Relaxed point defects in MnTi3O6 (I41/amd)

Each is one defect in a periodic cell, named by the atoms that it adds and removes. Nearby atoms may have rearranged, and its site needn't be the most stable one. Unless it was free, the lattice is the bulk crystal's, which may come from another functional.

One O vacancy (Mn8O47Ti24, net moment 1.4 μB), relaxed in r2SCAN:
79
Lattice="-5.9752 5.9752 0 -5.99 -5.99 -0.0152 3.0114 3.0114 12.9393" pbc="T T T"
Ti -5.985 -5.964 -0.016
Ti -5.981 2.939 0.003
O -7.388 -4.511 0.128
O -4.565 -4.521 0.136
O -7.381 1.466 0.144
O -4.567 1.464 0.142
Mn -8.962 -1.533 1.111
Mn -2.984 -1.527 1.107
O -5.965 -3.187 1.938
O -5.975 0.13 1.933
O -5.97 2.793 1.95
O 0.004 0.15 1.954
Ti -4.568 -4.53 2.215
Ti -7.377 1.446 2.229
Ti -4.582 1.469 2.249
Ti -1.409 1.498 2.218
O -8.956 0.122 2.286
O -2.986 0.129 2.295
O -8.95 2.807 2.31
O -3.005 2.803 2.308
O -7.578 1.448 4.2
O -4.36 1.445 4.211
O -10.3 1.476 4.185
O -1.642 1.463 4.207
Ti -2.976 -2.922 4.294
Ti -8.932 -0.085 4.297
Ti -2.971 -0.132 4.259
Ti -2.985 3.001 4.333
O -7.693 -1.563 4.427
O -4.296 -1.515 4.484
O -1.629 -1.532 4.502
O -4.28 4.46 4.454
Mn 0.015 1.506 5.375
Mn -5.991 1.158 5.564
O -2.969 -2.908 6.332
O -2.957 -0.156 6.321
O -2.994 3.079 6.331
O -3.07 5.818 6.336
Ti -7.42 -1.394 6.439
Ti -7.427 4.426 6.446
Ti -4.537 4.41 6.391
Ti -4.539 -1.451 6.477
O -5.984 -2.869 6.572
O -5.987 3.005 6.611
O -5.982 5.846 6.572
Mn -8.891 1.423 7.536
Mn -2.99 1.465 7.549
O -4.706 -1.492 8.423
Ti -6 0.004 8.448
O -7.286 4.488 8.407
O -4.633 4.479 8.375
O -1.299 4.48 8.442
O -1.318 1.486 8.716
O 1.375 1.511 8.737
Ti -5.95 3.097 8.699
Ti -0.036 3.079 8.652
Ti -5.949 5.884 8.655
O -7.333 1.547 8.805
O -4.611 1.524 8.767
O -5.958 0.16 10.632
O 0.037 0.17 10.623
O 0.041 2.858 10.632
Ti -4.393 1.448 10.736
Ti -1.545 1.533 10.723
O -5.958 2.848 10.659
Ti -4.342 7.5 10.712
Ti -7.52 1.463 10.759
O -2.949 0.156 10.977
O -8.924 2.829 10.98
O -2.997 2.824 10.967
O -2.955 6.138 10.993
Mn -5.95 4.508 11.811
Mn 0.029 4.512 11.804
O -4.334 1.496 12.807
O -1.579 1.507 12.799
O -4.337 7.489 12.798
O -1.579 7.481 12.824
Ti -2.956 -0.029 12.916
Ti -2.943 3.027 12.905
